Relaxed surfaces of Sr3MoO6 (R-3)

Miller indices refer to the conventional cell with roughly a = 9.9 Å, c = 11.6 Å. A slab's termination, or an adsorbate's site, needn't be the most stable one. Unless it was free, the lattice is the bulk crystal's, which may come from another functional.

A (11-20) slab (4 Mo, 24 O and 12 Sr atoms), relaxed in r2SCAN+U with the first 15 atoms held:
40
Lattice="6.8346 0 0 -0.4342 9.5009 0 0 0 25.1615" pbc="T T F"
Sr 2.928 0.864 9.679
O 0.45 1.06 9.704
O 3.615 5.755 9.761
Sr 1.386 6.508 10.616
Sr 4.797 7.744 10.602
O 6.168 3.69 11.513
Sr 3.689 3.886 11.538
O 2.568 8.496 11.457
Sr 0.37 1.518 12.14
O 2.949 1.6 12.072
O 6.227 6.377 12.098
O 5.256 0.045 12.448
O 1.619 4.877 12.478
Mo 3.417 0 13.063
Mo -0.217 4.75 13.063
O 5.917 8.311 6.635
Sr 3.55 8.396 6.785
O 2.715 6.092 6.978
O 6.517 1.432 7.169
Sr 0.195 6.278 7.202
O 4.985 4.842 7.501
O 1.455 9.269 7.702
Mo -0.371 9.442 8.053
Mo 3.306 4.852 8.255
O 1.429 4.581 8.611
O 4.53 9.275 8.735
Sr 6.27 3.099 8.883
O 3.654 3.147 8.982
O -0.112 7.63 9.143
O 4.744 4.65 13.605
O 1.124 9.474 13.759
O 0.179 3.108 14.045
O 3.444 7.949 14.045
Sr 5.939 7.927 13.956
O 3.932 1.137 14.554
Sr 2.596 5.679 14.636
O 0.142 5.79 14.597
Sr 1.844 1.915 15.332
Sr 5.001 3.11 15.412
O 2.931 3.797 16.03

A (11-20) slab (4 Mo, 24 O and 12 Sr atoms), relaxed in r2SCAN+U with the first 11 atoms held:
40
Lattice="6.8346 0 0 -0.4342 9.5009 0 0 0 25.1615" pbc="T T F"
O 2.931 3.797 6.633
Sr 1.844 1.915 7.331
Sr 5.001 3.11 7.251
Sr 2.596 5.679 8.027
O 3.932 1.137 8.109
O 0.142 5.79 8.066
O 0.179 3.108 8.618
O 3.444 7.949 8.618
Sr 5.939 7.927 8.707
O 1.124 9.474 8.904
O 4.744 4.65 9.058
Mo 6.613 4.767 9.614
Mo 2.989 9.479 9.581
O 5.278 0.044 10.206
O 1.612 4.901 10.161
O 6.211 6.419 10.546
Sr 0.37 1.509 10.572
O 2.88 1.59 10.625
Sr 3.677 3.806 11.036
O 6.17 3.707 11.182
O 2.579 8.529 11.202
Sr 1.321 6.585 11.993
Sr 4.901 7.941 12.109
O 3.612 5.894 12.731
O 0.417 0.905 13.013
Sr 2.902 0.834 13.063
O 3.665 3.209 13.556
O -0.068 7.667 13.596
Sr 6.265 3.087 13.748
O 1.452 4.627 13.919
O 4.495 9.294 14.047
Mo 3.329 4.943 14.225
Mo -0.354 9.441 14.731
O 5.012 4.906 14.984
O 1.459 9.325 15.106
Sr 0.22 6.246 15.44
O 6.526 1.473 15.534
O 2.743 6.109 15.568
Sr 3.55 8.375 15.955
O 5.93 8.281 16.106

A (11-20) slab with H added as an adsorbate (1 H, 4 Mo, 24 O and 12 Sr atoms, net moment 1 μB), relaxed in r2SCAN+U with the first 11 atoms held:
41
Lattice="6.8346 0 0 -0.4342 9.5009 0 0 0 25.1615" pbc="T T F"
O 2.931 3.797 6.633
Sr 1.844 1.915 7.331
Sr 5.001 3.11 7.251
Sr 2.596 5.679 8.027
O 3.932 1.137 8.109
O 0.142 5.79 8.066
O 0.179 3.108 8.618
O 3.444 7.949 8.618
Sr 5.939 7.927 8.707
O 1.124 9.474 8.904
O 4.744 4.65 9.058
Mo 6.611 4.764 9.613
Mo 2.987 9.481 9.58
O 5.278 0.041 10.211
O 1.616 4.898 10.16
O 6.209 6.42 10.549
Sr 0.373 1.509 10.577
O 2.884 1.592 10.616
Sr 3.684 3.806 11.044
O 6.173 3.711 11.184
O 2.571 8.525 11.202
Sr 1.331 6.565 11.976
Sr 4.87 7.943 12.094
O 3.605 5.902 12.762
O 0.426 0.901 13.016
Sr 2.906 0.86 13.08
O 3.673 3.215 13.561
O -0.056 7.592 13.601
Sr 6.243 3.033 13.788
O 1.453 4.595 13.962
O 4.489 9.34 14.034
Mo 3.326 4.94 14.251
Mo -0.338 9.271 14.624
O 5.011 4.889 15.013
O 1.51 9.347 15.082
Sr 0.227 6.189 15.485
O 2.741 6.094 15.603
O 6.611 1.563 15.689
Sr 3.528 8.406 15.934
O 5.916 8.266 16.092
H 0.453 1.588 16.371

A (11-20) slab with H added as an adsorbate (1 H, 4 Mo, 24 O and 12 Sr atoms, net moment 1 μB), relaxed in r2SCAN+U with the first 14 atoms held:
41
Lattice="6.8346 0 0 -0.4342 9.5009 0 0 0 25.1615" pbc="T T F"
O 5.917 8.311 6.633
Sr 3.55 8.396 6.784
O 2.715 6.092 6.976
O 6.517 1.432 7.168
Sr 0.195 6.278 7.201
O 4.985 4.842 7.5
O 1.455 9.269 7.7
Mo -0.371 9.442 8.051
Mo 3.306 4.852 8.254
O 1.429 4.581 8.609
O 4.53 9.275 8.734
Sr 6.27 3.099 8.882
O 3.654 3.147 8.98
O -0.112 7.63 9.141
Sr 2.924 0.809 9.663
O 0.46 0.962 9.696
O 3.595 5.798 9.762
Sr 1.315 6.493 10.608
Sr 4.854 7.774 10.588
O 6.134 3.702 11.401
O 2.489 8.449 11.45
Sr 3.658 3.806 11.572
Sr 0.264 1.392 12.12
O 6.251 6.411 12.118
O 2.964 1.612 12.369
O 4.863 9.382 12.401
O 1.607 4.877 12.489
Mo 6.576 4.733 12.986
Mo 2.985 9.338 13.046
O 4.704 4.686 13.525
O 1.079 9.381 13.817
O 0.076 3.073 13.917
Sr 6.003 7.915 14.024
O 3.502 8.08 14.312
O 0.065 5.664 14.63
Sr 2.538 5.791 14.598
Sr 2.036 2.092 14.947
O 4.295 1.165 14.994
H 4.329 0.324 15.463
Sr 5.172 3.479 15.582
O 2.986 3.961 15.942

A (11-20) slab with H added as an adsorbate (1 H, 4 Mo, 24 O and 12 Sr atoms, net moment 1 μB), relaxed in r2SCAN+U with the first 11 atoms held:
41
Lattice="6.8346 0 0 -0.4342 9.5009 0 0 0 25.1615" pbc="T T F"
O 2.931 3.797 6.633
Sr 1.844 1.915 7.331
Sr 5.001 3.11 7.251
Sr 2.596 5.679 8.027
O 3.932 1.137 8.109
O 0.142 5.79 8.066
O 0.179 3.108 8.618
O 3.444 7.949 8.618
Sr 5.939 7.927 8.707
O 1.124 9.474 8.904
O 4.744 4.65 9.058
Mo 6.616 4.765 9.613
Mo 2.981 9.478 9.576
O 5.262 0.032 10.227
O 1.618 4.917 10.177
Sr 0.363 1.516 10.548
O 6.209 6.433 10.548
O 2.886 1.59 10.615
Sr 3.681 3.808 11.039
O 6.175 3.719 11.202
O 2.527 8.501 11.193
Sr 1.266 6.566 12.038
Sr 4.805 7.847 12.04
O 3.557 5.857 12.762
O 0.485 0.958 12.945
Sr 2.968 0.834 13.035
O 3.69 3.181 13.59
O -0.239 7.568 13.7
Sr 6.266 3.055 13.801
O 4.511 9.258 13.934
O 1.451 4.568 14.005
Mo 3.334 4.902 14.266
Mo -0.31 9.41 14.508
O 5.033 4.888 15.004
O 1.529 9.132 14.975
Sr 0.276 6.192 15.535
O 6.487 1.27 15.558
O 2.771 6.052 15.627
Sr 3.591 8.344 15.855
O 5.999 8.172 16.449
H 6.338 8.839 17.051

A (11-20) slab with H added as an adsorbate (1 H, 4 Mo, 24 O and 12 Sr atoms, net moment 1 μB), relaxed in r2SCAN+U with the first 14 atoms held:
41
Lattice="6.8346 0 0 -0.4342 9.5009 0 0 0 25.1615" pbc="T T F"
O 5.917 8.311 6.633
Sr 3.55 8.396 6.784
O 2.715 6.092 6.976
O 6.517 1.432 7.168
Sr 0.195 6.278 7.201
O 4.985 4.842 7.5
O 1.455 9.269 7.7
Mo -0.371 9.442 8.051
Mo 3.306 4.852 8.254
O 1.429 4.581 8.609
O 4.53 9.275 8.734
Sr 6.27 3.099 8.882
O 3.654 3.147 8.98
O -0.112 7.63 9.141
Sr 2.927 0.827 9.586
O 0.443 0.945 9.705
O 3.604 5.817 9.754
Sr 4.875 7.801 10.632
Sr 1.318 6.513 10.667
O 6.17 3.67 11.438
O 2.607 8.442 11.525
Sr 3.721 3.906 11.552
O 2.95 1.619 11.96
Sr 0.297 1.472 12.108
O 6.222 6.391 12.168
O 1.647 4.869 12.482
O 4.835 9.424 12.534
Mo 3.404 0.15 12.98
Mo -0.209 4.705 13.075
O 4.773 4.54 13.619
O 1.211 9.399 13.676
O 0.246 3.032 13.98
Sr 6.054 7.872 14.1
O 3.536 7.852 14.426
O 3.884 1.083 14.529
O 0.161 5.685 14.628
Sr 2.614 5.507 14.69
H 3.419 8.413 15.202
Sr 1.778 1.818 15.488
Sr 5.072 2.998 15.483
O 2.971 3.65 16.028

A (11-20) slab with H added as an adsorbate (1 H, 4 Mo, 24 O and 12 Sr atoms, net moment 1 μB), relaxed in r2SCAN+U with the first 14 atoms held:
41
Lattice="6.8346 0 0 -0.4342 9.5009 0 0 0 25.1615" pbc="T T F"
O 5.917 8.311 6.633
Sr 3.55 8.396 6.784
O 2.715 6.092 6.976
O 6.517 1.432 7.168
Sr 0.195 6.278 7.201
O 4.985 4.842 7.5
O 1.455 9.269 7.7
Mo -0.371 9.442 8.051
Mo 3.306 4.852 8.254
O 1.429 4.581 8.609
O 4.53 9.275 8.734
Sr 6.27 3.099 8.882
O 3.654 3.147 8.98
O -0.112 7.63 9.141
Sr 2.932 0.857 9.597
O 0.455 0.949 9.69
O 3.599 5.815 9.753
Sr 1.305 6.456 10.631
Sr 4.859 7.827 10.639
O 6.161 3.71 11.425
Sr 3.694 3.817 11.549
O 2.588 8.224 11.805
O 2.921 1.565 11.965
Sr 0.318 1.481 12.103
O 6.217 6.388 12.131
O 1.611 4.825 12.474
O 4.87 9.473 12.456
Mo 6.606 4.735 13.043
Mo 3.4 0.054 13.065
O 4.733 4.583 13.582
O 1.487 0.043 13.82
O 0.141 3.071 14.002
Sr 6.065 7.937 14.002
Sr 2.609 5.604 14.631
O 0.15 5.729 14.587
O 3.609 7.865 14.615
O 3.9 1.015 14.665
H 3.488 8.556 15.274
Sr 1.761 1.886 15.372
Sr 4.984 3.049 15.392
O 2.925 3.742 16.018

A (11-20) slab with H added as an adsorbate (1 H, 4 Mo, 24 O and 12 Sr atoms, net moment 1 μB), relaxed in r2SCAN+U with the first 11 atoms held:
41
Lattice="6.8346 0 0 -0.4342 9.5009 0 0 0 25.1615" pbc="T T F"
O 2.931 3.797 6.633
Sr 1.844 1.915 7.331
Sr 5.001 3.11 7.251
Sr 2.596 5.679 8.027
O 3.932 1.137 8.109
O 0.142 5.79 8.066
O 0.179 3.108 8.618
O 3.444 7.949 8.618
Sr 5.939 7.927 8.707
O 1.124 9.474 8.904
O 4.744 4.65 9.058
Mo 6.614 4.763 9.61
Mo 2.989 9.477 9.583
O 5.282 0.039 10.189
O 1.622 4.883 10.154
Sr 0.353 1.515 10.566
O 6.233 6.435 10.558
O 2.879 1.554 10.657
Sr 3.676 3.768 11.035
O 6.16 3.727 11.18
O 2.62 8.496 11.214
Sr 1.36 6.556 11.981
Sr 4.942 7.961 12.075
O 3.646 5.893 12.742
O 0.305 0.936 12.925
Sr 2.766 0.732 13.102
O 3.638 3.165 13.605
Sr 6.308 3.097 13.714
O 0.156 7.831 13.682
O 1.453 4.687 13.826
O 4.415 9.173 14.094
Mo 3.338 4.903 14.214
Mo 6.265 9.4 14.71
O 5.05 4.94 14.923
O 1.594 9.49 15.438
O 6.651 1.481 15.522
Sr 0.246 6.233 15.473
O 2.737 5.947 15.652
H 1.824 0.713 16.042
Sr 3.585 8.164 16.074
O 5.915 8.173 16.179

A (11-20) slab with H added as an adsorbate (1 H, 4 Mo, 24 O and 12 Sr atoms, net moment 1 μB), relaxed in r2SCAN+U with the first 14 atoms held:
41
Lattice="6.8346 0 0 -0.4342 9.5009 0 0 0 25.1615" pbc="T T F"
O 5.917 8.311 6.633
Sr 3.55 8.396 6.784
O 2.715 6.092 6.976
O 6.517 1.432 7.168
Sr 0.195 6.278 7.201
O 4.985 4.842 7.5
O 1.455 9.269 7.7
Mo -0.371 9.442 8.051
Mo 3.306 4.852 8.254
O 1.429 4.581 8.609
O 4.53 9.275 8.734
Sr 6.27 3.099 8.882
O 3.654 3.147 8.98
O -0.112 7.63 9.141
Sr 2.926 0.816 9.63
O 0.43 0.952 9.698
O 3.606 5.808 9.759
Sr 1.336 6.526 10.629
Sr 4.868 7.819 10.612
O 6.169 3.717 11.474
O 2.582 8.465 11.477
Sr 3.686 3.778 11.579
O 2.893 1.551 11.989
Sr 0.374 1.478 12.09
O 6.231 6.415 12.166
O 1.647 4.897 12.485
O 4.858 9.485 12.476
Mo -0.218 4.76 13.052
Mo 3.012 9.456 13.068
O 4.753 4.582 13.654
O 1.142 9.422 13.743
O 0.249 3.078 14.004
Sr 5.977 7.941 14.079
O 3.456 7.953 14.111
O 3.88 1.214 14.462
Sr 2.621 5.725 14.539
O 0.182 5.747 14.616
Sr 1.778 1.748 15.344
Sr 5.129 2.986 15.405
O 2.962 3.83 16.211
H 2.652 4.024 17.1

A (11-20) slab (4 Mo, 24 O and 12 Sr atoms), relaxed in r2SCAN+U with the first 14 atoms held:
40
Lattice="6.8346 0 0 -0.4342 9.5009 0 0 0 25.1615" pbc="T T F"
O 5.917 8.311 6.633
Sr 3.55 8.396 6.784
O 2.715 6.092 6.976
O 6.517 1.432 7.168
Sr 0.195 6.278 7.201
O 4.985 4.842 7.5
O 1.455 9.269 7.7
Mo -0.371 9.442 8.051
Mo 3.306 4.852 8.254
O 1.429 4.581 8.609
O 4.53 9.275 8.734
Sr 6.27 3.099 8.882
O 3.654 3.147 8.98
O -0.112 7.63 9.141
Sr 2.924 0.81 9.662
O 0.435 0.949 9.7
O 3.605 5.808 9.758
Sr 1.348 6.54 10.622
Sr 4.857 7.808 10.601
O 6.154 3.695 11.426
O 2.576 8.466 11.516
Sr 3.66 3.77 11.563
Sr 0.349 1.444 12.094
O 2.872 1.553 12.066
O 6.249 6.413 12.118
O 1.615 4.875 12.466
O 4.859 9.445 12.472
Mo 6.604 4.742 12.994
Mo 3.019 9.428 13.127
O 4.734 4.641 13.548
O 1.162 9.405 13.815
O 0.155 3.073 13.953
Sr 5.979 7.883 14.016
O 3.473 7.937 14.154
O 3.981 1.165 14.501
O 0.116 5.707 14.596
Sr 2.575 5.667 14.611
Sr 1.866 1.949 15.23
Sr 5.043 3.167 15.4
O 2.95 3.808 15.997
